Relaxed surfaces of HoPdGa (Pnma)

Miller indices refer to the conventional cell with roughly a = 6.9 Å, b = 4.4 Å, c = 7.5 Å. A slab's termination, or an adsorbate's site, needn't be the most stable one. Unless it was free, the lattice is the bulk crystal's, which may come from another functional.

A (101) slab (12 Ga, 12 Ho and 12 Pd atoms), relaxed in r2SCAN:
36
Lattice="4.4378 0 0 0 10.209 0 0 0 28.7144" pbc="T T F"
Ho 3.328 9.497 7.831
Ga 3.328 2.373 7.903
Ho 1.109 4.459 7.883
Pd 1.109 7.489 8.046
Pd 1.109 1.28 8.503
Ga 3.328 6.535 8.527
Pd 3.328 4.309 9.787
Ga 1.109 9.318 9.877
Ga 1.109 3.183 10.565
Ho 3.328 1.077 10.747
Ho 1.109 6.342 10.825
Pd 3.328 8.42 10.85
Ho 3.328 3.917 12.722
Pd 1.109 1.846 12.789
Ga 3.328 7.022 13.015
Ho 1.109 9.163 12.956
Pd 1.109 5.898 13.7
Ga 3.328 1.053 13.852
Ga 1.109 3.58 14.862
Pd 3.328 8.943 15.014
Ga 1.109 7.82 15.7
Ho 3.328 5.678 15.758
Pd 3.328 2.786 15.926
Ho 1.109 0.715 15.992
Pd 1.109 6.421 17.864
Ho 3.328 8.499 17.889
Ho 1.109 3.555 17.967
Ga 3.328 1.449 18.149
Ga 3.328 5.523 18.837
Pd 1.109 0.323 18.927
Pd 3.328 3.352 20.212
Ga 1.109 8.306 20.187
Pd 3.328 7.352 20.668
Ho 3.328 0.173 20.831
Ga 1.109 2.259 20.812
Ho 1.109 5.344 20.883

A (210) slab (16 Ga, 16 Ho and 16 Pd atoms), relaxed in r2SCAN:
48
Lattice="7.5454 0 0 0 11.228 0 0 0 25.22" pbc="T T F"
Pd 0.908 0.368 8.035
Pd 2.865 5.982 8.035
Ho 2.235 2.945 8.091
Ho 1.538 8.559 8.091
Ga 0.436 5.384 8.285
Ga 3.336 10.998 8.285
Ga 6.885 2.339 8.693
Ga 4.433 7.953 8.693
Ho 5.227 4.917 9.149
Ho 6.092 10.53 9.149
Pd 4.481 1.843 9.339
Pd 6.837 7.457 9.339
Pd 0.743 3.77 10.478
Pd 3.03 9.384 10.478
Ho 1.488 0.792 10.697
Ho 2.285 6.406 10.697
Ga 3.199 3.354 10.979
Ga 0.574 8.968 10.979
Ga 4.346 0.139 11.493
Ga 6.972 5.753 11.493
Ho 6.021 2.709 11.815
Ho 5.297 8.323 11.815
Pd 4.481 5.317 12.072
Pd 6.837 10.931 12.072
Pd 3.065 1.699 13.148
Pd 0.708 7.313 13.148
Ho 1.524 4.307 13.405
Ho 2.249 9.921 13.405
Ga 0.573 1.263 13.727
Ga 3.2 6.877 13.727
Ga 4.346 3.662 14.241
Ga 6.972 9.276 14.241
Ho 5.26 0.61 14.523
Ho 6.058 6.224 14.523
Pd 6.803 3.246 14.742
Pd 4.515 8.86 14.742
Pd 3.064 5.173 15.881
Pd 0.708 10.787 15.881
Ho 2.319 2.1 16.071
Ho 1.454 7.714 16.071
Ga 0.66 4.677 16.527
Ga 3.112 10.291 16.527
Ga 7.109 1.632 16.935
Ga 4.209 7.246 16.935
Ho 5.311 4.071 17.129
Ho 6.008 9.685 17.129
Pd 4.68 1.034 17.185
Pd 6.638 6.648 17.185

A (100) slab (8 Ga, 8 Ho and 8 Pd atoms), relaxed in r2SCAN with the first 10 atoms held:
24
Lattice="4.4378 0 0 0 7.5454 0 0 0 27.9691" pbc="T T F"
Pd 3.328 4.479 11.357
Pd 1.109 0.706 11.821
Ga 3.328 6.957 12.07
Ho 3.328 2.257 13.195
Ho 1.109 5.288 13.422
Ga 1.109 0.588 14.547
Pd 3.328 6.839 14.796
Pd 1.109 3.066 15.26
Ga 3.328 4.361 15.509
Ho 3.328 1.515 16.633
Ga 1.109 0.693 7.818
Pd 3.328 6.894 8.172
Ga 3.328 4.351 8.399
Pd 1.109 3.138 8.505
Ho 3.328 1.598 9.796
Ho 1.109 5.995 9.963
Ga 1.109 3.183 11.123
Ho 1.109 5.996 16.805
Ga 1.109 3.147 18.017
Pd 3.328 4.417 18.331
Pd 1.109 0.665 18.734
Ga 3.328 6.922 18.88
Ho 3.328 2.122 19.923
Ho 1.109 5.4 20.054

A (201) slab (16 Ga, 16 Ho and 16 Pd atoms), relaxed in r2SCAN:
48
Lattice="4.4378 0 0 0 16.5838 0 0 0 27.4678" pbc="T T F"
Ga 3.328 3.538 7.731
Pd 1.109 2.399 8.138
Ho 1.109 5.57 8.333
Ga 1.109 16.435 8.438
Ho 1.109 13.455 8.601
Pd 1.109 8.325 9.2
Pd 3.328 15.195 9.162
Ga 3.328 7.301 9.586
Ho 3.328 10.263 9.662
Ho 3.328 1.369 9.852
Pd 3.328 4.825 10.143
Ga 1.109 3.461 10.484
Ga 3.328 13.186 10.744
Pd 1.109 11.878 10.913
Ho 1.109 15.274 11.381
Ga 1.109 9.39 11.558
Ho 1.109 6.338 11.67
Pd 1.109 1.456 12.112
Pd 3.328 8.305 12.291
Ho 3.328 3.448 12.705
Ga 3.328 0.386 12.853
Ho 3.328 11.086 12.979
Pd 3.328 14.396 13.222
Ga 1.109 13.104 13.508
Ga 3.328 6.331 13.96
Pd 1.109 5.039 14.246
Ho 1.109 8.349 14.488
Ga 1.109 2.465 14.615
Ho 1.109 15.988 14.763
Pd 1.109 11.131 15.177
Pd 3.328 1.395 15.356
Ho 3.328 13.098 15.798
Ga 3.328 10.046 15.91
Ho 3.328 4.161 16.087
Pd 3.328 7.557 16.554
Ga 1.109 6.249 16.724
Ga 3.328 15.974 16.984
Pd 1.109 14.61 17.325
Ho 1.109 1.483 17.616
Ho 1.109 9.173 17.806
Ga 1.109 12.134 17.882
Pd 1.109 4.241 18.305
Pd 3.328 11.111 18.267
Ho 3.328 5.98 18.866
Ga 3.328 3 19.03
Ho 3.328 13.866 19.135
Pd 3.328 0.452 19.33
Ga 1.109 15.897 19.736
